Relaxed surfaces of Mg4VO5 (I4/m)

Miller indices refer to the conventional cell with roughly a = 6.8 Å, c = 4.3 Å. A slab's termination, or an adsorbate's site, needn't be the most stable one. Unless it was free, the lattice is the bulk crystal's, which may come from another functional.

A (001) slab (48 Mg, 60 O and 12 V atoms), relaxed in r2SCAN+U:
120
Lattice="9.4645 0 0 0 9.4645 0 0 0 25.1533" pbc="T T F"
O 0 0 7.234
O 4.732 4.732 7.234
V 4.732 0 7.258
Mg 1.894 0.941 7.326
O 6.67 0.961 7.285
O 3.771 1.938 7.285
Mg 8.524 1.894 7.325
O 0.961 2.794 7.285
Mg 5.673 2.838 7.325
Mg 2.838 3.792 7.326
O 7.526 3.771 7.285
V 0 4.732 7.258
O 1.938 5.693 7.285
Mg 6.626 5.673 7.326
Mg 3.792 6.627 7.325
O 8.504 6.67 7.285
O 5.693 7.526 7.285
Mg 0.941 7.57 7.325
O 2.794 8.503 7.285
Mg 7.57 8.524 7.326
V 0 0 9.396
O 4.732 0 9.366
Mg 6.631 0.944 9.398
O 1.933 0.954 9.414
Mg 3.788 1.899 9.397
O 8.511 1.933 9.414
Mg 0.944 2.833 9.397
O 5.686 2.799 9.414
O 2.799 3.779 9.414
Mg 7.566 3.788 9.398
O 0 4.732 9.366
V 4.732 4.732 9.396
Mg 1.899 5.677 9.398
O 6.666 5.686 9.414
Mg 8.52 6.631 9.397
O 3.779 6.666 9.414
O 0.954 7.531 9.414
Mg 5.677 7.565 9.397
Mg 2.833 8.52 9.398
O 7.531 8.511 9.414
O 0 0 11.523
V 4.732 0 11.51
Mg 1.899 0.943 11.52
O 6.665 0.956 11.518
O 3.776 1.933 11.518
Mg 8.522 1.899 11.52
O 0.956 2.799 11.518
Mg 5.675 2.833 11.52
Mg 2.833 3.789 11.52
O 7.532 3.776 11.518
V 0 4.732 11.51
O 4.732 4.732 11.523
O 1.933 5.688 11.518
Mg 6.631 5.675 11.52
Mg 3.789 6.631 11.52
O 8.509 6.665 11.518
O 5.688 7.532 11.518
Mg 0.943 7.565 11.52
O 2.799 8.508 11.518
Mg 7.565 8.522 11.52
V 0 0 13.643
O 4.732 0 13.63
Mg 6.631 0.943 13.633
O 1.933 0.956 13.636
Mg 3.789 1.899 13.633
O 8.509 1.933 13.636
Mg 0.943 2.833 13.633
O 5.688 2.799 13.636
O 2.799 3.776 13.636
Mg 7.565 3.789 13.633
O 0 4.732 13.63
V 4.732 4.732 13.643
Mg 1.899 5.675 13.633
O 6.665 5.688 13.636
Mg 8.522 6.631 13.633
O 3.776 6.665 13.636
O 0.956 7.532 13.636
Mg 5.675 7.565 13.633
Mg 2.833 8.522 13.633
O 7.532 8.508 13.636
O 6.666 0.954 15.739
O 3.779 1.933 15.739
O 0.954 2.799 15.739
O 7.531 3.779 15.739
O 1.933 5.686 15.739
O 8.511 6.666 15.739
O 5.686 7.531 15.739
O 2.799 8.511 15.739
O 0 0 15.787
V 4.732 0 15.757
Mg 1.899 0.944 15.756
Mg 8.52 1.899 15.756
Mg 5.677 2.833 15.756
Mg 2.833 3.788 15.756
V 0 4.732 15.757
O 4.732 4.732 15.787
Mg 6.631 5.677 15.756
Mg 3.788 6.631 15.756
Mg 0.944 7.565 15.756
Mg 7.566 8.52 15.756
Mg 6.626 0.941 17.828
Mg 3.792 1.894 17.828
Mg 0.941 2.838 17.828
Mg 7.57 3.792 17.828
Mg 1.894 5.673 17.828
Mg 8.524 6.627 17.828
Mg 5.673 7.57 17.828
Mg 2.838 8.524 17.828
V 0 0 17.896
O 4.732 0 17.92
O 1.938 0.961 17.868
O 8.504 1.938 17.868
O 5.693 2.794 17.868
O 2.794 3.771 17.868
O 0 4.732 17.92
V 4.732 4.732 17.896
O 6.67 5.693 17.868
O 3.771 6.67 17.868
O 0.961 7.526 17.868
O 7.526 8.503 17.868

A (310) slab (80 Mg, 100 O and 20 V atoms), relaxed in r2SCAN+U:
200
Lattice="8.4747 0 0 0 21.1632 0 0 0 23.111" pbc="T T F"
O 2.119 -0.001 7.309
O 6.356 -0.001 7.309
O 0 2.173 7.332
O 4.237 2.173 7.332
O 2.119 4.243 7.268
O 6.356 4.243 7.268
O 0 6.337 7.342
O 4.237 6.337 7.342
O 2.119 8.409 7.31
O 6.356 8.409 7.31
O 0 10.581 7.309
V 2.119 10.579 7.306
O 4.237 10.581 7.309
V 6.356 10.579 7.306
O 2.119 12.754 7.332
O 6.356 12.754 7.332
O 0 14.824 7.268
O 4.237 14.824 7.268
O 2.119 16.919 7.342
O 6.356 16.919 7.342
O 0 18.99 7.31
O 4.237 18.99 7.31
V 0 21.161 7.306
V 4.237 21.161 7.306
Mg 2.119 2.132 7.364
Mg 6.356 2.132 7.364
Mg 0 4.248 7.361
Mg 4.237 4.248 7.361
Mg 2.119 6.338 7.373
Mg 6.356 6.338 7.373
Mg 0 8.445 7.354
Mg 4.237 8.445 7.354
Mg 0 12.714 7.364
Mg 4.237 12.714 7.364
Mg 2.119 14.83 7.361
Mg 6.356 14.83 7.361
Mg 0 16.919 7.373
Mg 4.237 16.919 7.373
Mg 2.119 19.026 7.354
Mg 6.356 19.026 7.354
Mg 0 2.113 9.427
O 2.119 2.075 9.436
Mg 4.237 2.113 9.427
O 6.356 2.075 9.436
V 2.119 4.233 9.442
V 6.356 4.233 9.442
Mg 0 6.354 9.45
Mg 4.237 6.354 9.45
O 0 8.473 9.406
Mg 2.119 8.469 9.429
O 4.237 8.473 9.406
Mg 6.356 8.469 9.429
Mg 0 10.575 9.427
O 2.119 10.57 9.448
Mg 4.237 10.575 9.427
O 6.356 10.57 9.448
O 0 12.657 9.436
Mg 2.119 12.694 9.427
O 4.237 12.657 9.436
Mg 6.356 12.694 9.427
V 0 14.815 9.442
V 4.237 14.815 9.442
Mg 2.119 16.936 9.45
Mg 6.356 16.936 9.45
Mg 0 19.051 9.429
O 2.119 19.054 9.406
Mg 4.237 19.051 9.429
O 6.356 19.054 9.406
O 0 21.152 9.448
Mg 2.119 21.156 9.427
O 4.237 21.152 9.448
Mg 6.356 21.156 9.427
O 0 4.238 9.454
O 4.237 4.238 9.454
O 2.119 6.389 9.467
O 6.356 6.389 9.467
O 2.119 14.82 9.454
O 6.356 14.82 9.454
O 0 16.97 9.467
O 4.237 16.97 9.467
O 0 2.123 11.507
Mg 2.119 2.122 11.546
O 4.237 2.123 11.507
Mg 6.356 2.122 11.546
Mg 0 12.704 11.546
O 2.119 12.705 11.507
Mg 4.237 12.704 11.546
O 6.356 12.705 11.507
Mg 0 0.005 11.551
O 2.119 0.041 11.552
Mg 4.237 0.005 11.551
O 6.356 0.041 11.552
Mg 0 4.227 11.565
O 2.119 4.226 11.604
Mg 4.237 4.227 11.565
O 6.356 4.226 11.604
O 0 6.308 11.559
Mg 2.119 6.344 11.56
O 4.237 6.308 11.559
Mg 6.356 6.344 11.56
V 0 8.465 11.555
O 2.119 8.465 11.555
V 4.237 8.465 11.555
O 6.356 8.465 11.555
O 0 10.623 11.552
Mg 2.119 10.586 11.551
O 4.237 10.623 11.552
Mg 6.356 10.586 11.551
O 0 14.808 11.604
Mg 2.119 14.808 11.565
O 4.237 14.808 11.604
Mg 6.356 14.808 11.565
Mg 0 16.926 11.56
O 2.119 16.889 11.559
Mg 4.237 16.926 11.56
O 6.356 16.889 11.559
O 0 19.047 11.555
V 2.119 19.047 11.555
O 4.237 19.047 11.555
V 6.356 19.047 11.555
O 2.119 10.542 13.644
O 6.356 10.542 13.644
O 0 21.123 13.644
O 4.237 21.123 13.644
V 0 2.116 13.669
O 2.119 2.111 13.657
V 4.237 2.116 13.669
O 6.356 2.111 13.657
Mg 2.119 4.236 13.684
Mg 6.356 4.236 13.684
O 0 4.274 13.675
O 4.237 4.274 13.675
Mg 0 6.356 13.684
O 2.119 6.361 13.663
Mg 4.237 6.356 13.684
O 6.356 6.361 13.663
O 0 8.458 13.705
Mg 2.119 8.461 13.682
O 4.237 8.458 13.705
Mg 6.356 8.461 13.682
Mg 0 10.577 13.661
Mg 4.237 10.577 13.661
O 0 12.692 13.657
V 2.119 12.697 13.669
O 4.237 12.692 13.657
V 6.356 12.697 13.669
Mg 0 14.818 13.684
Mg 4.237 14.818 13.684
O 2.119 14.855 13.675
O 6.356 14.855 13.675
O 0 16.942 13.663
Mg 2.119 16.938 13.684
O 4.237 16.942 13.663
Mg 6.356 16.938 13.684
Mg 0 19.043 13.682
O 2.119 19.039 13.705
Mg 4.237 19.043 13.682
O 6.356 19.039 13.705
Mg 2.119 21.158 13.661
Mg 6.356 21.158 13.661
Mg 0 0.011 15.738
Mg 4.237 0.011 15.738
Mg 0 4.217 15.747
Mg 4.237 4.217 15.747
Mg 2.119 10.593 15.738
Mg 6.356 10.593 15.738
Mg 2.119 14.799 15.747
Mg 6.356 14.799 15.747
O 2.119 0.012 15.769
O 6.356 0.012 15.769
O 0 2.106 15.843
Mg 2.119 2.101 15.75
O 4.237 2.106 15.843
Mg 6.356 2.101 15.75
O 2.119 4.176 15.779
O 6.356 4.176 15.779
O 0 6.35 15.802
O 4.237 6.35 15.802
V 2.119 6.351 15.805
V 6.356 6.351 15.805
Mg 0 8.486 15.757
O 2.119 8.522 15.801
Mg 4.237 8.486 15.757
O 6.356 8.522 15.801
O 0 10.593 15.769
O 4.237 10.593 15.769
Mg 0 12.682 15.75
O 2.119 12.688 15.843
Mg 4.237 12.682 15.75
O 6.356 12.688 15.843
O 0 14.758 15.779
O 4.237 14.758 15.779
V 0 16.933 15.805
O 2.119 16.932 15.802
V 4.237 16.933 15.805
O 6.356 16.932 15.802
O 0 19.103 15.801
Mg 2.119 19.067 15.757
O 4.237 19.103 15.801
Mg 6.356 19.067 15.757
